Relaxed crystal structures

Sn2VO3(BO3) (P1), relaxed in r2SCAN+rVV10:
{"group": "P1", "cell": {"a": 5.408, "b": 5.454, "c": 5.846, "alpha": 99.34, "beta": 109.04, "gamma": 118.06}, "sites": [["Sn", "1a", 0, 0, 0], ["Sn", "1a", 0.3996, 0.2117, 0.5945], ["V", "1a", 0.5189, 0.7353, 0.2603], ["B", "1a", 0.1821, 0.6259, 0.7723], ["O", "1a", 0.3073, 0.4231, 0.3508], ["O", "1a", 0.3466, 0.904, 0.7635], ["O", "1a", 0.3591, 0.5, 0.8597], ["O", "1a", 0.4108, 0.0048, 0.2741], ["O", "1a", 0.8897, 0.497, 0.7671], ["O", "1a", 0.9261, 0.9, 0.3258]]}

Sn2VO3(BO3) (P21), relaxed in r2SCAN+rVV10:
{"group": "P2_1", "cell": {"a": 6.129, "b": 4.616, "c": 9.202, "beta": 98.64}, "sites": [["V", "2a", 0.9021, 0, 0.1224], ["Sn", "2a", 0.3987, 0.0083, 0.1278], ["Sn", "2a", 0.1995, 0.5, 0.3888], ["B", "2a", 0.6844, 0.4893, 0.2609], ["O", "2a", 0.1217, 0.2142, 0.0281], ["O", "2a", 0.6344, 0.1874, 0.0231], ["O", "2a", 0.677, 0.7808, 0.2315], ["O", "2a", 0.1763, 0.862, 0.2553], ["O", "2a", 0.4882, 0.347, 0.2798], ["O", "2a", 0.8832, 0.3429, 0.2764]]}

Sn2VO3(BO3) (P21), relaxed in r2SCAN+rVV10:
{"group": "P2_1", "cell": {"a": 5.556, "b": 5.051, "c": 9.33, "beta": 93.75}, "sites": [["V", "2a", 0.1044, 0.75, 0.1202], ["Sn", "2a", 0.4133, 0.2621, 0.123], ["Sn", "2a", 0.6587, 0.7301, 0.3813], ["B", "2a", 0.9184, 0.2467, 0.2549], ["O", "2a", 0.1314, 0.4221, 0.003], ["O", "2a", 0.3616, 0.9174, 0.0186], ["O", "2a", 0.1232, 0.0996, 0.2443], ["O", "2a", 0.392, 0.5948, 0.2418], ["O", "2a", 0.9121, 0.5211, 0.2581], ["O", "2a", 0.6969, 0.1139, 0.2665]]}

Sn2VO3(BO3) (P-1), relaxed in r2SCAN+rVV10:
{"group": "P-1", "cell": {"a": 17.946, "b": 4.711, "c": 5.6, "alpha": 90.12, "beta": 92.2, "gamma": 90.13}, "sites": [["V", "2i", 0.0682, -0.0217, 0.8595], ["Sn", "2i", 0.0724, 0.5095, 0.3496], ["O", "2i", 0.0306, 0.674, 0.6595], ["O", "2i", 0.0333, 0.8384, 0.1523], ["O", "2i", 0.1141, 0.3342, 0.0366], ["O", "2i", 0.114, 0.1538, 0.5416], ["B", "2i", 0.1721, 0.4827, 0.939], ["B", "2i", 0.172, 0.0082, 0.4444], ["O", "2i", 0.1713, 0.775, 0.9419], ["O", "2i", 0.1728, 0.715, 0.4439], ["V", "2i", 0.2753, 0.509, 0.53], ["Sn", "2i", 0.2725, -0.0173, 0.0307], ["O", "2i", 0.2296, 0.1565, 0.3441], ["O", "2i", 0.2304, 0.337, 0.8432], ["O", "2i", 0.313, 0.8122, 0.7243], ["O", "2i", 0.31, 0.6547, 0.2321], ["O", "2i", 0.3771, 0.3306, 0.5355], ["O", "2i", 0.378, 0.1514, 0.0352], ["Sn", "2i", 0.4199, 0.4972, 0.2258], ["Sn", "2i", 0.4209, -0.0097, 0.7161]]}

Sn2VO3(BO3) (P-1), relaxed in r2SCAN+rVV10:
{"group": "P-1", "cell": {"a": 35.626, "b": 4.697, "c": 5.644, "alpha": 90.12, "beta": 92.21, "gamma": 90.02}, "sites": [["V", "1a", 0, 0, 0], ["V", "1g", 0, 0.5, 0.5], ["O", "2i", 0.0193, 0.3517, 0.186], ["O", "2i", 0.0191, 0.1479, 0.6867], ["B", "2i", 0.0483, 0.4992, 0.087], ["B", "2i", 0.0479, 0.0001, 0.5872], ["O", "2i", 0.0484, 0.7944, 0.0876], ["O", "2i", 0.0479, 0.7049, 0.5871], ["O", "2i", 0.0769, 0.1478, 0.4882], ["O", "2i", 0.0771, 0.3507, 0.9874], ["V", "2i", 0.0958, 0.4973, 0.6733], ["V", "2i", 0.0967, -0.0001, 0.1756], ["O", "2i", 0.1155, 0.8435, 0.8604], ["O", "2i", 0.1158, 0.6483, 0.3636], ["B", "2i", 0.1445, -0.0118, 0.7615], ["B", "2i", 0.1445, 0.5001, 0.2632], ["O", "2i", 0.1443, 0.2835, 0.7605], ["O", "2i", 0.1446, 0.2062, 0.2622], ["O", "2i", 0.1734, 0.6522, 0.1638], ["O", "2i", 0.1739, 0.8425, 0.6654], ["V", "2i", 0.1957, 0.0105, 0.3483], ["Sn", "2i", 0.1954, 0.4873, 0.8514], ["O", "2i", 0.2149, 0.313, 0.5441], ["O", "2i", 0.2138, 0.1561, 0.0513], ["O", "2i", 0.2468, 0.829, 0.3523], ["O", "2i", 0.2485, 0.6532, 0.8523], ["Sn", "2i", 0.269, -0.002, 0.0473], ["Sn", "2i", 0.2692, 0.4895, 0.5329], ["Sn", "2i", 0.3488, -0.0095, 0.6023], ["Sn", "2i", 0.3488, 0.5066, 0.1023], ["O", "2i", 0.3714, 0.1826, 0.305], ["O", "2i", 0.3714, 0.3153, 0.8047], ["O", "2i", 0.4018, 0.6953, 0.0783], ["O", "2i", 0.4019, 0.8031, 0.5783], ["Sn", "2i", 0.4248, -0.0006, 0.2952], ["Sn", "2i", 0.4248, 0.4992, 0.7952], ["O", "2i", 0.4478, 0.3067, 0.5086], ["O", "2i", 0.4477, 0.1925, 0.0088], ["O", "2i", 0.4769, 0.6926, 0.7862], ["O", "2i", 0.477, 0.8069, 0.2861], ["Sn", "1d", 0.5, 0, 0], ["Sn", "1h", 0.5, 0.5, 0.5]]}

Sn2VO3(BO3) (P21/c), relaxed in r2SCAN+rVV10:
{"group": "P2_1/a", "cell": {"a": 6.962, "b": 13.136, "c": 6.182, "beta": 90.13}, "sites": [["V", "4e", 0.0059, 0.9031, 0.1177], ["Sn", "4e", 0.0098, 0.8979, 0.6168], ["Sn", "4e", 0.9508, 0.671, 0.8843], ["B", "4e", 0.8185, 0.7235, 0.3636], ["O", "4e", 0.1359, 0.0401, 0.1188], ["O", "4e", 0.142, 0.0379, 0.6318], ["O", "4e", 0.1977, 0.8588, 0.3594], ["O", "4e", 0.1335, 0.8201, 0.869], ["O", "4e", 0.8832, 0.7658, 0.1732], ["O", "4e", 0.8765, 0.76, 0.5634]]}

Sn2VO3(BO3) (P21), relaxed in r2SCAN+rVV10:
{"group": "P2_1", "cell": {"a": 7.971, "b": 5.097, "c": 8.176, "beta": 73.79}, "sites": [["Sn", "2a", 0.8359, 0, 0.1729], ["Sn", "2a", 0.3709, 0.4946, 0.1783], ["B", "2a", 0.2416, -0.0063, 0.021], ["O", "2a", 0.2499, 0.2674, 0.0142], ["O", "2a", 0.3929, 0.8449, -0.019], ["O", "2a", 0.0888, 0.8575, 0.0592], ["V", "2a", 0.1282, 1.0304, 0.5027], ["O", "2a", -0.0614, 0.1946, 0.4808], ["O", "2a", 0.293, 1.0799, 0.3316], ["O", "2a", 0.1823, 1.1185, 0.6768]]}

Sn2VO3(BO3) (P21/c), relaxed in r2SCAN+rVV10:
{"group": "P2_1/c", "cell": {"a": 17.772, "b": 4.726, "c": 5.658, "beta": 92.36}, "sites": [["Sn", "4e", 0.0764, 0.9857, 0.8523], ["O", "4e", 0.0308, 0.6629, 0.6579], ["O", "4e", 0.1168, 0.3438, 0.0367], ["B", "4e", 0.1798, 0.4847, 0.9404], ["O", "4e", 0.1758, 0.7781, 0.9487], ["V", "4e", 0.2807, 0.5196, 0.5345], ["O", "4e", 0.2336, 0.1671, 0.3417], ["O", "4e", 0.3134, 0.8125, 0.7345], ["O", "4e", 0.3784, 0.3368, 0.5295], ["Sn", "4e", 0.421, 0.5029, 0.2176]]}

GaSn2O3(BO3) (P21/c), relaxed in r2SCAN+rVV10:
{"group": "P2_1/c", "cell": {"a": 17.724, "b": 4.825, "c": 5.583, "beta": 91.41}, "sites": [["Sn", "4e", 0.0758, 0.9878, 0.8472], ["O", "4e", 0.0299, 0.6638, 0.6576], ["O", "4e", 0.1141, 0.3483, 0.0264], ["B", "4e", 0.1759, 0.4961, 0.9246], ["O", "4e", 0.1717, 0.7821, 0.9455], ["Ga", "4e", 0.2835, 0.5328, 0.5606], ["O", "4e", 0.2283, 0.1477, 0.3117], ["O", "4e", 0.3095, 0.8396, 0.7505], ["O", "4e", 0.3768, 0.3432, 0.552], ["Sn", "4e", 0.4188, 0.4972, 0.2306]]}

GaSn2O3(BO3) (P-1), relaxed in r2SCAN+rVV10:
{"group": "P-1", "cell": {"a": 17.761, "b": 4.689, "c": 5.583, "alpha": 90.26, "beta": 92.56, "gamma": 89.94}, "sites": [["Ga", "2i", 0.0664, -0.0137, 0.8518], ["Sn", "2i", 0.0708, 0.5096, 0.3442], ["O", "2i", 0.0329, 0.6705, 0.6588], ["O", "2i", 0.0313, 0.8395, 0.151], ["O", "2i", 0.1141, 0.335, 0.0318], ["O", "2i", 0.1128, 0.1516, 0.5451], ["B", "2i", 0.17, 0.4923, 0.9304], ["B", "2i", 0.1718, 0.008, 0.4473], ["O", "2i", 0.1677, 0.787, 0.9363], ["O", "2i", 0.1736, 0.7129, 0.4411], ["Ga", "2i", 0.275, 0.5123, 0.5286], ["Sn", "2i", 0.2713, -0.0085, 0.0297], ["O", "2i", 0.2283, 0.1641, 0.3461], ["O", "2i", 0.2295, 0.3493, 0.8336], ["O", "2i", 0.3095, 0.825, 0.7216], ["O", "2i", 0.3088, 0.6614, 0.2292], ["O", "2i", 0.3742, 0.3367, 0.5338], ["O", "2i", 0.3778, 0.1579, 0.0343], ["Sn", "2i", 0.4192, 0.5061, 0.2261], ["Sn", "2i", 0.4185, -0.0086, 0.7125]]}

GaSn2O3(BO3) (P-1), relaxed in r2SCAN+rVV10:
{"group": "P-1", "cell": {"a": 35.424, "b": 4.669, "c": 5.607, "alpha": 89.96, "beta": 92.47, "gamma": 89.97}, "sites": [["Ga", "1a", 0, 0, 0], ["Ga", "1g", 0, 0.5, 0.5], ["O", "2i", 0.0188, 0.3515, 0.1856], ["O", "2i", 0.0187, 0.1488, 0.6855], ["B", "2i", 0.0477, 0.5002, 0.0843], ["B", "2i", 0.0474, -0.0005, 0.5837], ["O", "2i", 0.0478, 0.7982, 0.0841], ["O", "2i", 0.0473, 0.7018, 0.5837], ["O", "2i", 0.0762, 0.148, 0.4827], ["O", "2i", 0.0763, 0.3498, 0.9824], ["Ga", "2i", 0.0944, 0.4976, 0.667], ["Ga", "2i", 0.0958, 0.0007, 0.1695], ["O", "2i", 0.114, 0.8442, 0.8522], ["O", "2i", 0.1137, 0.649, 0.3554], ["B", "2i", 0.1423, 0.9934, 0.7477], ["B", "2i", 0.1429, 0.5013, 0.2558], ["O", "2i", 0.1418, 0.291, 0.7479], ["O", "2i", 0.1433, 0.2048, 0.2509], ["O", "2i", 0.1714, 0.6585, 0.1572], ["O", "2i", 0.1716, 0.8491, 0.6481], ["Ga", "2i", 0.1946, 0.0119, 0.3419], ["Sn", "2i", 0.1935, 0.4926, 0.8444], ["O", "2i", 0.2127, 0.3224, 0.537], ["O", "2i", 0.2125, 0.1629, 0.0441], ["O", "2i", 0.2434, 0.824, 0.3434], ["O", "2i", 0.2452, 0.6737, 0.8436], ["Sn", "2i", 0.2666, -0.0026, 0.0486], ["Sn", "2i", 0.2663, 0.4997, 0.54], ["O", "2i", 0.2891, 0.3173, 0.2509], ["O", "2i", 0.2882, 0.1821, 0.7525], ["O", "2i", 0.3211, 0.8259, 0.0437], ["O", "2i", 0.3208, 0.6746, 0.5424], ["Sn", "2i", 0.3427, 0.0113, 0.7382], ["Sn", "2i", 0.3436, 0.4918, 0.2401], ["Sn", "2i", 0.4232, 0.9909, 0.3052], ["Sn", "2i", 0.4232, 0.51, 0.805], ["O", "2i", 0.4457, 0.178, 0.0038], ["O", "2i", 0.4457, 0.3224, 0.5039], ["O", "2i", 0.4775, 0.6883, 0.7887], ["O", "2i", 0.4774, 0.8119, 0.2887], ["Sn", "1d", 0.5, 0, 0], ["Sn", "1h", 0.5, 0.5, 0.5]]}

Sn2VO3(BO3) (P-1), relaxed in r2SCAN+rVV10:
{"group": "P-1", "cell": {"a": 36.543, "b": 4.707, "c": 5.644, "alpha": 90.01, "beta": 92.97, "gamma": 90.06}, "sites": [["V", "1a", 0, 0, 0], ["V", "1g", 0, 0.5, 0.5], ["O", "2i", 0.0188, 0.352, 0.1878], ["O", "2i", 0.0187, 0.1478, 0.6883], ["B", "2i", 0.047, 0.4998, 0.0913], ["B", "2i", 0.0467, 0.0003, 0.591], ["O", "2i", 0.0471, 0.7945, 0.092], ["O", "2i", 0.0467, 0.7057, 0.5909], ["O", "2i", 0.0749, 0.148, 0.4941], ["O", "2i", 0.0751, 0.3517, 0.9939], ["V", "2i", 0.0933, 0.4983, 0.6813], ["V", "2i", 0.0942, 0.0005, 0.1836], ["O", "2i", 0.1122, 0.8459, 0.8697], ["O", "2i", 0.1127, 0.648, 0.3728], ["B", "2i", 0.1406, 0.9898, 0.7734], ["B", "2i", 0.1408, 0.5015, 0.2742], ["O", "2i", 0.1405, 0.2848, 0.7724], ["O", "2i", 0.1412, 0.2077, 0.2736], ["O", "2i", 0.1685, 0.6559, 0.1756], ["O", "2i", 0.1691, 0.844, 0.68], ["V", "2i", 0.1908, 0.012, 0.3662], ["Sn", "2i", 0.1902, 0.4903, 0.8679], ["O", "2i", 0.2096, 0.3161, 0.5611], ["O", "2i", 0.2094, 0.1664, 0.0693], ["O", "2i", 0.2389, 0.8197, 0.3648], ["O", "2i", 0.2405, 0.6744, 0.8657], ["Sn", "2i", 0.2613, 0.9972, 0.0735], ["Sn", "2i", 0.2613, 0.5, 0.5659], ["O", "2i", 0.2835, 0.3143, 0.2798], ["O", "2i", 0.2824, 0.1828, 0.7797], ["O", "2i", 0.3137, 0.827, 0.0718], ["O", "2i", 0.3136, 0.6731, 0.5715], ["Sn", "2i", 0.3348, 0.0075, 0.7681], ["Sn", "2i", 0.3357, 0.4967, 0.2693], ["Sn", "2i", 0.4259, 0.4944, 0.8002], ["Sn", "2i", 0.4259, 0.0044, 0.3003], ["O", "2i", 0.4481, 0.6784, 0.5017], ["O", "2i", 0.448, 0.8208, 0.0016], ["O", "2i", 0.4778, 0.1922, 0.2842], ["O", "2i", 0.4778, 0.3075, 0.7842], ["Sn", "1d", 0.5, 0, 0], ["Sn", "1h", 0.5, 0.5, 0.5]]}

Sn2VO3(BO3) (Pc), relaxed in r2SCAN+rVV10:
{"group": "Pc", "cell": {"a": 17.844, "b": 4.696, "c": 5.63, "beta": 98.7}, "sites": [["Sn", "2a", 0, 0.2329, 0], ["Sn", "2a", 0.1495, 0.2493, 0.4183], ["Sn", "2a", 0.3009, 0.2534, 0.1702], ["Sn", "2a", 0.8476, 0.2655, 0.4071], ["V", "2a", 0.4423, 0.2333, 0.9153], ["V", "2a", 0.637, 0.2484, 0.1611], ["B", "2a", 0.5421, 0.2588, 0.541], ["B", "2a", 0.7369, 0.2494, 0.7873], ["O", "2a", 0.0447, 0.4476, 0.3165], ["O", "2a", 0.0967, 0.0034, 0.6389], ["O", "2a", 0.1959, 0.4587, 0.1537], ["O", "2a", 0.2514, 0.0463, 0.4309], ["O", "2a", 0.3457, 0.4309, 0.8914], ["O", "2a", 0.4049, 0.0568, 0.1992], ["O", "2a", 0.4862, 0.4116, 0.621], ["O", "2a", 0.5428, 0.039, 1.0365], ["O", "2a", 0.6028, 0.3992, 0.4638], ["O", "2a", 0.6811, 0.0986, 0.8675], ["O", "2a", 0.7386, 0.4569, 0.2788], ["O", "2a", 0.8, 0.1081, 0.7214]]}

GaSn2O3(BO3) (Pc), relaxed in r2SCAN+rVV10:
{"group": "Pc", "cell": {"a": 17.647, "b": 4.725, "c": 5.569, "beta": 97.16}, "sites": [["Sn", "2a", 0, 0.2253, 0], ["Sn", "2a", 0.1461, 0.2498, 0.4342], ["Sn", "2a", 0.2995, 0.2494, 0.1717], ["Sn", "2a", 0.8406, 0.2574, 0.3581], ["Ga", "2a", 0.4374, 0.2363, 0.8989], ["Ga", "2a", 0.6287, 0.2536, 0.1299], ["B", "2a", 0.5379, 0.2533, 0.5256], ["B", "2a", 0.7302, 0.2564, 0.7497], ["O", "2a", 0.0385, 0.4353, 0.3253], ["O", "2a", 0.0896, 0.0263, 0.6739], ["O", "2a", 0.188, 0.4362, 0.1464], ["O", "2a", 0.247, 0.0505, 0.4384], ["O", "2a", 0.3392, 0.4227, 0.8775], ["O", "2a", 0.4029, 0.0691, 0.1888], ["O", "2a", 0.4832, 0.4076, 0.6151], ["O", "2a", 0.5398, 0.041, 1.0219], ["O", "2a", 0.5993, 0.3966, 0.4404], ["O", "2a", 0.6766, 0.0991, 0.8394], ["O", "2a", 0.7312, 0.4512, 0.2331], ["O", "2a", 0.7959, 0.12, 0.6834]]}
